Relaxed structures from a DFT study of a neutral P atom on Si's site in clean Si(001)-2×1, with its top layer of Ge

They can include metastable forms and reference structures, such as a clean host or a free molecule. Learned potentials proposed many of the starting structures, and made any amorphous part.

A slab (Ge16H32PSi207, net moment 1 μB), relaxed in r2SCAN+rVV10 with the first 64 atoms held:
256
Lattice="15.3748 0 0 0 15.3748 0 0 0 32.5" pbc="T T F"
H 1.133 1.922 6
H 2.711 1.922 6
H 4.977 1.922 6
H 6.554 1.922 6
H 8.82 1.922 6
H 10.398 1.922 6
H 12.664 1.922 6
H 14.242 1.922 6
H 1.133 5.766 6
H 2.711 5.766 6
H 4.977 5.766 6
H 6.554 5.766 6
H 8.82 5.766 6
H 10.398 5.766 6
H 12.664 5.766 6
H 14.242 5.766 6
H 1.133 9.609 6
H 2.711 9.609 6
H 4.977 9.609 6
H 6.554 9.609 6
H 8.82 9.609 6
H 10.398 9.609 6
H 12.664 9.609 6
H 14.242 9.609 6
H 1.133 13.453 6
H 2.711 13.453 6
H 4.977 13.453 6
H 6.554 13.453 6
H 8.82 13.453 6
H 10.398 13.453 6
H 12.664 13.453 6
H 14.242 13.453 6
Si 0 1.922 6.968
Si 3.844 1.922 6.968
Si 7.687 1.922 6.968
Si 11.531 1.922 6.968
Si 0 5.766 6.968
Si 3.844 5.766 6.968
Si 7.687 5.766 6.968
Si 11.531 5.766 6.968
Si 0 9.609 6.968
Si 3.844 9.609 6.968
Si 7.687 9.609 6.968
Si 11.531 9.609 6.968
Si 0 13.453 6.968
Si 3.844 13.453 6.968
Si 7.687 13.453 6.968
Si 11.531 13.453 6.968
Si 0 0 8.327
Si 3.844 0 8.327
Si 7.687 0 8.327
Si 11.531 0 8.327
Si 0 3.844 8.327
Si 3.844 3.844 8.327
Si 7.687 3.844 8.327
Si 11.531 3.844 8.327
Si 0 7.687 8.327
Si 3.844 7.687 8.327
Si 7.687 7.687 8.327
Si 11.531 7.687 8.327
Si 0 11.531 8.327
Si 3.844 11.531 8.327
Si 7.687 11.531 8.327
Si 11.531 11.531 8.327
Si 1.922 0 9.681
Si 5.766 -0.001 9.687
Si 9.609 0 9.681
Si 13.453 -0.001 9.688
Si 1.922 3.844 9.681
Si 5.765 3.844 9.687
Si 9.609 3.844 9.681
Si 13.453 3.844 9.687
Si 1.922 7.688 9.681
Si 5.766 7.688 9.687
Si 9.61 7.688 9.681
Si 13.453 7.688 9.687
Si 1.922 11.531 9.681
Si 5.765 11.531 9.687
Si 9.609 11.531 9.681
Si 13.453 11.532 9.688
Si 1.922 1.922 11.036
Si 5.766 1.922 11.048
Si 9.61 1.922 11.037
Si 13.453 1.921 11.047
Si 1.921 5.766 11.036
Si 5.766 5.766 11.048
Si 9.61 5.766 11.037
Si 13.453 5.766 11.048
Si 1.922 9.61 11.037
Si 5.765 9.61 11.048
Si 9.61 9.61 11.037
Si 13.453 9.61 11.047
Si 1.922 13.452 11.037
Si 5.766 13.453 11.049
Si 9.609 13.453 11.037
Si 13.453 13.453 11.051
Si 0.006 1.921 12.4
Si 3.837 1.921 12.401
Si 7.694 1.92 12.401
Si 11.525 1.921 12.401
Si 0.006 5.766 12.401
Si 3.837 5.766 12.4
Si 7.694 5.766 12.401
Si 11.525 5.766 12.401
Si 0.006 9.61 12.4
Si 3.837 9.611 12.401
Si 7.694 9.61 12.401
Si 11.525 9.611 12.401
Si 0.009 13.452 12.403
Si 3.837 13.452 12.402
Si 7.694 13.452 12.402
Si 11.523 13.453 12.404
Si 0.01 0.001 13.76
Si 3.831 0 13.76
Si 7.695 -0.001 13.761
Si 11.518 0.001 13.762
Si 0.011 3.843 13.758
Si 3.835 3.844 13.758
Si 7.702 3.843 13.758
Si 11.525 3.843 13.759
Si 0.005 7.688 13.758
Si 3.829 7.688 13.759
Si 7.695 7.688 13.76
Si 11.518 7.689 13.759
Si 0.013 11.529 13.762
Si 3.836 11.531 13.762
Si 7.702 11.531 13.762
Si 11.523 11.531 13.764
Si 1.92 0.001 15.143
Si 9.605 0.001 15.144
Si 1.923 3.843 15.138
Si 5.77 3.843 15.094
Si 9.614 3.843 15.138
Si 13.457 3.844 15.099
Si 1.916 7.689 15.138
Si 5.761 7.69 15.096
Si 9.606 7.689 15.139
Si 13.449 7.689 15.098
Si 1.925 11.529 15.144
Si 5.769 11.532 15.098
Si 9.612 11.528 15.146
Si 13.457 11.533 15.1
Si 5.761 15.372 15.098
Si 13.452 15.373 15.096
Si 5.767 1.922 16.445
Si 13.455 1.918 16.445
Si 5.766 5.765 16.442
Si 13.45 5.767 16.447
Si 5.766 9.61 16.449
Si 13.448 9.611 16.449
Si 1.923 1.925 16.511
Si 9.61 1.925 16.511
Si 1.913 5.766 16.502
Si 9.616 5.766 16.503
Si 1.92 9.605 16.513
Si 9.607 9.605 16.515
Si 1.918 13.453 16.509
Si 5.767 13.452 16.45
Si 9.614 13.452 16.51
Si 13.455 13.455 16.451
Si 3.882 1.921 17.838
Si 7.652 1.922 17.839
Si 11.567 1.917 17.834
Si 15.343 1.919 17.837
Si 3.87 5.767 17.822
Si 7.66 5.765 17.826
Si 11.562 5.77 17.84
Si 15.339 5.765 17.838
Si 3.879 9.611 17.84
Si 7.65 9.61 17.846
Si 11.56 9.61 17.843
Si 15.338 9.614 17.837
Si 7.661 13.447 17.836
Si 3.871 13.451 17.834
Si 11.567 13.453 17.841
Si 15.344 13.454 17.845
Si 11.601 0.001 19.201
Si 15.344 0.003 19.205
Si 11.569 3.84 19.185
Si 15.3 3.84 19.194
Si 3.866 3.856 19.19
Si 7.643 3.853 19.194
Si 3.899 7.676 19.192
Si 7.671 7.673 19.196
Si 11.592 7.69 19.204
Si 15.326 7.691 19.191
Si 3.869 11.533 19.199
Si 7.633 11.531 19.204
Si 11.559 11.534 19.2
Si 15.301 11.531 19.204
Si 3.908 15.372 19.193
Si 7.668 15.371 19.19
Si 1.894 3.836 20.449
Si 1.928 7.705 20.44
Si 1.947 0.002 20.462
Si 9.607 3.84 20.456
Si 9.629 7.7 20.473
Si 1.894 11.535 20.462
Si 9.596 11.525 20.475
Si 9.634 15.371 20.46
Si 5.794 -0.001 20.628
Si 5.748 3.847 20.633
Si 5.788 7.686 20.638
Si 5.743 11.521 20.638
Si 13.475 0.005 20.662
Si 13.426 3.846 20.651
Si 13.468 7.69 20.659
Si 13.423 11.526 20.659
Si 1.926 1.925 21.806
Si 9.613 1.919 21.792
Si 1.92 5.776 21.751
Si 9.575 5.763 21.774
Si 1.913 9.611 21.801
Si 9.58 9.612 21.823
Si 1.921 13.456 21.805
Si 9.611 13.455 21.804
Si 5.777 1.918 22.034
P 5.78 5.763 21.993
Si 13.428 5.763 22.047
Si 5.772 13.451 22.035
Si 13.44 13.452 22.048
Si 13.442 1.932 22.056
Si 5.78 9.606 22.053
Si 13.425 9.607 22.061
Si 3.781 5.888 23.227
Si 3.787 1.76 23.297
Si 11.433 1.795 23.322
Si 7.772 2.041 23.286
Si 0.084 2.059 23.309
Si 0.092 5.653 23.278
Si 7.762 5.686 23.261
Si 11.401 5.899 23.304
Si 3.769 9.475 23.282
Si 11.416 9.452 23.327
Si 0.071 9.738 23.308
Si 7.77 9.704 23.31
Si 0.073 13.328 23.304
Si 7.767 13.318 23.304
Si 3.77 13.568 23.297
Si 11.44 13.568 23.317
Ge 0.939 0.002 24.114
Ge 2.962 3.824 24.068
Ge 10.527 3.851 24.089
Ge 0.965 7.691 24.107
Ge 2.909 11.519 24.112
Ge 10.563 11.514 24.11
Ge 8.623 15.368 24.111
Ge 8.4 7.686 24.391
Ge 0.59 3.871 24.894
Ge 8.127 3.861 24.866
Ge 3.382 7.668 24.884
Ge 10.903 7.662 24.936
Ge 0.534 11.533 24.91
Ge 8.19 11.52 24.9
Ge 3.322 15.356 24.915
Ge 10.995 15.368 24.922

A slab (Ge16H32PSi207, net moment 1 μB), relaxed in r2SCAN+rVV10 with the first 64 atoms held:
256
Lattice="15.3748 0 0 0 15.3748 0 0 0 32.5" pbc="T T F"
H 1.133 1.922 6
H 2.711 1.922 6
H 4.977 1.922 6
H 6.554 1.922 6
H 8.82 1.922 6
H 10.398 1.922 6
H 12.664 1.922 6
H 14.242 1.922 6
H 1.133 5.766 6
H 2.711 5.766 6
H 4.977 5.766 6
H 6.554 5.766 6
H 8.82 5.766 6
H 10.398 5.766 6
H 12.664 5.766 6
H 14.242 5.766 6
H 1.133 9.609 6
H 2.711 9.609 6
H 4.977 9.609 6
H 6.554 9.609 6
H 8.82 9.609 6
H 10.398 9.609 6
H 12.664 9.609 6
H 14.242 9.609 6
H 1.133 13.453 6
H 2.711 13.453 6
H 4.977 13.453 6
H 6.554 13.453 6
H 8.82 13.453 6
H 10.398 13.453 6
H 12.664 13.453 6
H 14.242 13.453 6
Si 0 1.922 6.968
Si 3.844 1.922 6.968
Si 7.687 1.922 6.968
Si 11.531 1.922 6.968
Si 0 5.766 6.968
Si 3.844 5.766 6.968
Si 7.687 5.766 6.968
Si 11.531 5.766 6.968
Si 0 9.609 6.968
Si 3.844 9.609 6.968
Si 7.687 9.609 6.968
Si 11.531 9.609 6.968
Si 0 13.453 6.968
Si 3.844 13.453 6.968
Si 7.687 13.453 6.968
Si 11.531 13.453 6.968
Si 0 0 8.327
Si 3.844 0 8.327
Si 7.687 0 8.327
Si 11.531 0 8.327
Si 0 3.844 8.327
Si 3.844 3.844 8.327
Si 7.687 3.844 8.327
Si 11.531 3.844 8.327
Si 0 7.687 8.327
Si 3.844 7.687 8.327
Si 7.687 7.687 8.327
Si 11.531 7.687 8.327
Si 0 11.531 8.327
Si 3.844 11.531 8.327
Si 7.687 11.531 8.327
Si 11.531 11.531 8.327
Si 1.922 0 9.681
Si 5.766 0 9.687
Si 9.61 0 9.681
Si 13.453 0 9.69
Si 1.922 3.844 9.681
Si 5.765 3.844 9.687
Si 9.609 3.844 9.681
Si 13.453 3.844 9.687
Si 1.922 7.687 9.681
Si 5.766 7.687 9.687
Si 9.61 7.687 9.681
Si 13.453 7.687 9.687
Si 1.922 11.531 9.681
Si 5.765 11.531 9.687
Si 9.609 11.531 9.681
Si 13.453 11.531 9.687
Si 1.921 1.923 11.036
Si 5.766 1.923 11.048
Si 9.61 1.922 11.037
Si 1.921 5.766 11.036
Si 5.766 5.766 11.047
Si 9.61 5.766 11.037
Si 13.453 5.766 11.049
Si 1.921 9.609 11.036
Si 5.766 9.609 11.047
Si 9.61 9.609 11.037
Si 13.452 9.609 11.048
Si 1.921 13.452 11.036
Si 5.766 13.452 11.048
Si 9.61 13.452 11.037
Si 13.453 1.924 11.051
Si 13.452 13.45 11.051
Si 0.008 1.925 12.403
Si 3.837 1.923 12.4
Si 7.695 1.922 12.4
Si 11.524 1.925 12.404
Si 0.007 5.766 12.401
Si 3.837 5.765 12.399
Si 7.694 5.765 12.4
Si 11.524 5.766 12.402
Si 0.006 9.608 12.401
Si 3.837 9.61 12.399
Si 7.694 9.609 12.4
Si 11.524 9.609 12.402
Si 0.008 13.449 12.403
Si 3.836 13.453 12.4
Si 7.695 13.453 12.4
Si 11.523 13.45 12.404
Si 0.007 0 13.756
Si 3.831 0 13.757
Si 7.696 0 13.758
Si 11.52 0 13.759
Si 0.014 3.848 13.765
Si 3.835 3.845 13.759
Si 7.703 3.844 13.759
Si 11.522 3.848 13.766
Si 0.005 7.687 13.76
Si 3.829 7.688 13.757
Si 7.695 7.687 13.758
Si 11.518 7.688 13.761
Si 0.013 11.526 13.765
Si 3.835 11.531 13.759
Si 7.702 11.53 13.759
Si 11.522 11.528 13.766
Si 1.918 0 15.135
Si 5.762 0 15.094
Si 9.607 0 15.136
Si 13.452 0 15.095
Si 1.929 3.847 15.146
Si 5.77 3.839 15.092
Si 9.609 3.848 15.147
Si 13.457 3.844 15.102
Si 1.918 7.687 15.139
Si 5.761 7.688 15.093
Si 9.604 7.687 15.14
Si 13.449 7.687 15.1
Si 1.928 11.527 15.146
Si 5.769 11.536 15.092
Si 9.608 11.527 15.148
Si 13.456 11.53 15.102
Si 5.767 1.921 16.446
Si 13.455 1.919 16.447
Si 5.767 5.763 16.439
Si 5.766 9.612 16.439
Si 5.767 13.455 16.445
Si 13.454 13.456 16.447
Si 1.919 1.92 16.505
Si 9.614 1.92 16.505
Si 1.92 5.774 16.516
Si 9.607 5.775 16.518
Si 13.449 5.767 16.451
Si 1.92 9.6 16.516
Si 9.607 9.6 16.518
Si 13.449 9.607 16.452
Si 1.918 13.455 16.505
Si 9.613 13.454 16.506
Si 3.872 1.917 17.828
Si 7.661 1.92 17.83
Si 11.566 1.917 17.835
Si 15.345 1.918 17.838
Si 3.887 5.755 17.838
Si 7.642 5.755 17.844
Si 11.56 5.766 17.845
Si 15.341 5.763 17.841
Si 3.886 9.62 17.839
Si 7.641 9.62 17.843
Si 11.559 9.607 17.845
Si 15.34 9.611 17.841
Si 3.872 13.458 17.828
Si 7.66 13.456 17.83
Si 11.565 13.457 17.836
Si 15.344 13.455 17.838
Si 3.908 0 19.191
Si 7.668 0.001 19.189
Si 11.6 0 19.2
Si 15.344 -0.001 19.202
Si 3.866 3.834 19.192
Si 7.638 3.834 19.198
Si 11.561 3.837 19.191
Si 15.304 3.839 19.197
Si 3.91 7.687 19.193
Si 7.652 7.688 19.197
Si 11.578 7.687 19.205
Si 15.34 7.686 19.194
Si 3.866 11.542 19.192
Si 7.637 11.541 19.198
Si 11.561 11.537 19.192
Si 15.304 11.535 19.198
Si 1.947 0 20.459
Si 9.634 0.001 20.46
Si 1.896 3.841 20.458
Si 9.601 3.845 20.466
Si 1.941 7.688 20.468
Si 9.613 7.69 20.494
Si 1.896 11.536 20.458
Si 9.6 11.531 20.466
Si 5.794 0.001 20.627
Si 13.425 3.842 20.648
Si 5.744 3.851 20.624
P 5.782 7.689 20.621
Si 5.744 11.526 20.624
Si 13.425 11.531 20.648
Si 13.476 0 20.66
Si 13.468 7.687 20.66
Si 1.925 1.921 21.801
Si 9.614 1.92 21.799
Si 1.904 5.763 21.796
Si 9.587 5.76 21.808
Si 1.906 9.613 21.793
Si 9.587 9.619 21.809
Si 1.926 13.454 21.804
Si 9.615 13.456 21.797
Si 5.774 1.925 22.027
Si 13.445 1.926 22.049
Si 5.772 5.78 22.02
Si 13.429 5.757 22.044
Si 5.773 9.598 22.02
Si 13.428 9.616 22.045
Si 13.446 13.447 22.049
Si 5.775 13.452 22.026
Si 3.779 1.788 23.29
Si 11.442 1.797 23.318
Si 0.083 2.05 23.303
Si 7.767 2.051 23.291
Si 0.063 5.636 23.297
Si 7.772 5.702 23.283
Si 3.758 5.928 23.269
Si 11.424 5.899 23.308
Si 3.757 9.45 23.268
Si 11.425 9.468 23.311
Si 0.066 9.732 23.294
Si 7.771 9.676 23.285
Si 0.083 13.318 23.304
Si 7.768 13.325 23.288
Si 3.781 13.589 23.292
Si 11.441 13.569 23.314
Ge 8.624 0.001 24.102
Ge 10.552 3.85 24.101
Ge 2.942 3.853 24.077
Ge 0.922 7.683 24.113
Ge 2.943 11.525 24.08
Ge 10.55 11.517 24.101
Ge 0.941 15.371 24.112
Ge 8.487 7.689 24.368
Ge 3.324 0.002 24.908
Ge 0.568 3.851 24.9
Ge 8.163 3.864 24.873
Ge 3.311 7.689 24.912
Ge 10.964 7.683 24.929
Ge 0.569 11.516 24.9
Ge 8.162 11.513 24.875
Ge 10.995 15.37 24.917

A slab (Ge16H32PSi207, net moment 1 μB), relaxed in r2SCAN+rVV10 with the first 64 atoms held:
256
Lattice="15.3748 0 0 0 15.3748 0 0 0 32.5" pbc="T T F"
H 1.133 1.922 6
H 2.711 1.922 6
H 4.977 1.922 6
H 6.554 1.922 6
H 8.82 1.922 6
H 10.398 1.922 6
H 12.664 1.922 6
H 14.242 1.922 6
H 1.133 5.766 6
H 2.711 5.766 6
H 4.977 5.766 6
H 6.554 5.766 6
H 8.82 5.766 6
H 10.398 5.766 6
H 12.664 5.766 6
H 14.242 5.766 6
H 1.133 9.609 6
H 2.711 9.609 6
H 4.977 9.609 6
H 6.554 9.609 6
H 8.82 9.609 6
H 10.398 9.609 6
H 12.664 9.609 6
H 14.242 9.609 6
H 1.133 13.453 6
H 2.711 13.453 6
H 4.977 13.453 6
H 6.554 13.453 6
H 8.82 13.453 6
H 10.398 13.453 6
H 12.664 13.453 6
H 14.242 13.453 6
Si 0 1.922 6.968
Si 3.844 1.922 6.968
Si 7.687 1.922 6.968
Si 11.531 1.922 6.968
Si 0 5.766 6.968
Si 3.844 5.766 6.968
Si 7.687 5.766 6.968
Si 11.531 5.766 6.968
Si 0 9.609 6.968
Si 3.844 9.609 6.968
Si 7.687 9.609 6.968
Si 11.531 9.609 6.968
Si 0 13.453 6.968
Si 3.844 13.453 6.968
Si 7.687 13.453 6.968
Si 11.531 13.453 6.968
Si 0 0 8.327
Si 3.844 0 8.327
Si 7.687 0 8.327
Si 11.531 0 8.327
Si 0 3.844 8.327
Si 3.844 3.844 8.327
Si 7.687 3.844 8.327
Si 11.531 3.844 8.327
Si 0 7.687 8.327
Si 3.844 7.687 8.327
Si 7.687 7.687 8.327
Si 11.531 7.687 8.327
Si 0 11.531 8.327
Si 3.844 11.531 8.327
Si 7.687 11.531 8.327
Si 11.531 11.531 8.327
Si 1.922 0 9.685
Si 5.765 0 9.687
Si 9.609 0 9.682
Si 13.453 0 9.687
Si 1.922 3.844 9.682
Si 5.765 3.844 9.687
Si 9.609 3.843 9.681
Si 13.453 3.844 9.687
Si 1.922 7.687 9.682
Si 5.766 7.687 9.687
Si 9.609 7.687 9.681
Si 13.453 7.687 9.686
Si 1.922 11.531 9.682
Si 5.765 11.531 9.687
Si 9.609 11.531 9.681
Si 13.453 11.531 9.687
Si 1.922 1.925 11.041
Si 5.765 1.922 11.047
Si 9.609 1.922 11.037
Si 13.454 1.922 11.047
Si 1.922 5.766 11.038
Si 5.765 5.766 11.047
Si 9.609 5.766 11.036
Si 13.453 5.766 11.047
Si 1.922 9.609 11.038
Si 5.765 9.609 11.047
Si 9.609 9.609 11.036
Si 13.453 9.609 11.047
Si 1.922 13.45 11.04
Si 5.765 13.452 11.047
Si 9.609 13.452 11.038
Si 13.453 13.453 11.047
Si 0.005 1.925 12.403
Si 3.84 1.925 12.404
Si 7.692 1.921 12.4
Si 11.526 1.922 12.4
Si 0.006 5.766 12.401
Si 3.838 5.766 12.402
Si 7.693 5.765 12.4
Si 11.525 5.765 12.4
Si 0.005 9.608 12.401
Si 3.838 9.609 12.402
Si 7.693 9.609 12.399
Si 11.525 9.61 12.399
Si 0.005 13.45 12.403
Si 3.839 13.451 12.404
Si 7.692 13.453 12.4
Si 11.525 13.453 12.4
Si 0.009 0 13.757
Si 3.832 0 13.759
Si 7.693 0 13.759
Si 11.519 0 13.758
Si 0.01 3.848 13.764
Si 3.84 3.847 13.765
Si 7.699 3.844 13.758
Si 11.526 3.845 13.759
Si 0.006 7.687 13.761
Si 3.831 7.688 13.761
Si 7.691 7.687 13.758
Si 11.518 7.688 13.757
Si 0.009 11.526 13.764
Si 3.84 11.528 13.765
Si 7.698 11.53 13.758
Si 11.526 11.531 13.759
Si 1.92 0 15.137
Si 5.762 0 15.099
Si 9.605 0 15.135
Si 13.452 0 15.094
Si 1.925 3.844 15.139
Si 5.775 3.847 15.106
Si 9.612 3.839 15.134
Si 13.453 3.849 15.106
Si 1.917 7.687 15.14
Si 5.762 7.688 15.101
Si 9.604 7.687 15.134
Si 13.446 7.687 15.099
Si 1.925 11.531 15.139
Si 5.774 11.528 15.106
Si 9.612 11.536 15.134
Si 13.452 11.525 15.106
Si 13.458 1.921 16.445
Si 13.458 13.454 16.445
Si 1.924 1.921 16.504
Si 5.767 1.922 16.451
Si 9.61 1.92 16.504
Si 1.919 5.766 16.506
Si 5.767 5.773 16.459
Si 9.606 5.763 16.497
Si 13.447 5.775 16.46
Si 1.919 9.609 16.506
Si 5.766 9.602 16.46
Si 9.606 9.612 16.497
Si 13.447 9.598 16.461
Si 1.923 13.454 16.504
Si 5.767 13.454 16.451
Si 9.61 13.455 16.504
Si 3.873 1.923 17.836
Si 7.66 1.92 17.836
Si 11.566 1.917 17.826
Si 15.349 1.921 17.835
Si 3.869 5.764 17.839
Si 7.67 5.755 17.844
Si 11.541 5.758 17.845
Si 15.344 5.763 17.84
Si 3.868 9.611 17.839
Si 7.67 9.622 17.844
Si 11.541 9.616 17.845
Si 15.344 9.611 17.84
Si 3.873 13.453 17.836
Si 7.66 13.455 17.836
Si 11.565 13.456 17.826
Si 15.348 13.453 17.835
Si 3.913 0 19.193
Si 7.671 0.001 19.196
Si 11.609 -0.001 19.186
Si 15.353 -0.001 19.194
Si 3.871 3.843 19.198
Si 7.624 3.835 19.205
Si 11.561 3.83 19.191
Si 15.309 3.839 19.196
Si 3.909 7.688 19.191
Si 7.665 7.688 19.196
Si 11.564 7.687 19.208
Si 15.332 7.686 19.193
Si 3.871 11.534 19.198
Si 7.624 11.541 19.205
Si 11.561 11.543 19.192
Si 15.309 11.535 19.196
Si 9.651 0 20.448
Si 1.95 0 20.459
Si 1.898 3.845 20.461
Si 9.595 3.856 20.457
Si 1.937 7.687 20.464
P 9.607 7.688 20.454
Si 1.898 11.532 20.461
Si 9.595 11.518 20.457
Si 5.794 0.001 20.639
Si 13.483 -0.001 20.643
Si 13.428 3.84 20.642
Si 13.428 11.533 20.642
Si 5.74 3.846 20.65
Si 5.788 7.689 20.658
Si 13.459 7.687 20.66
Si 5.74 11.531 20.65
Si 1.922 1.921 21.799
Si 9.622 1.923 21.801
Si 1.913 5.765 21.806
Si 9.585 5.788 21.795
Si 1.914 9.611 21.802
Si 9.586 9.588 21.798
Si 1.924 13.454 21.802
Si 9.623 13.451 21.8
Si 5.765 1.919 22.034
Si 13.448 1.918 22.037
Si 5.764 5.767 22.042
Si 13.434 5.757 22.035
Si 5.764 9.611 22.042
Si 13.433 9.616 22.036
Si 5.766 13.459 22.033
Si 13.449 13.454 22.037
Si 3.765 1.796 23.3
Si 11.457 1.783 23.318
Si 0.077 2.046 23.297
Si 7.77 2.039 23.289
Si 0.062 5.635 23.299
Si 7.775 5.744 23.276
Si 3.761 5.903 23.303
Si 11.426 5.929 23.277
Si 11.426 9.44 23.28
Si 3.759 9.478 23.3
Si 7.774 9.637 23.279
Si 0.065 9.733 23.295
Si 0.076 13.32 23.3
Si 7.771 13.34 23.286
Si 3.768 13.585 23.303
Si 11.457 13.586 23.315
Ge 10.575 3.851 24.048
Ge 10.575 11.519 24.049
Ge 8.636 0.003 24.125
Ge 2.904 3.849 24.108
Ge 0.922 7.683 24.116
Ge 2.906 11.532 24.11
Ge 0.937 15.371 24.111
Ge 8.481 7.69 24.446
Ge 8.228 3.889 24.796
Ge 8.227 11.492 24.798
Ge 3.315 0.003 24.913
Ge 0.523 3.841 24.907
Ge 3.304 7.691 24.918
Ge 10.989 7.684 24.944
Ge 0.525 11.525 24.908
Ge 11.013 15.372 24.934
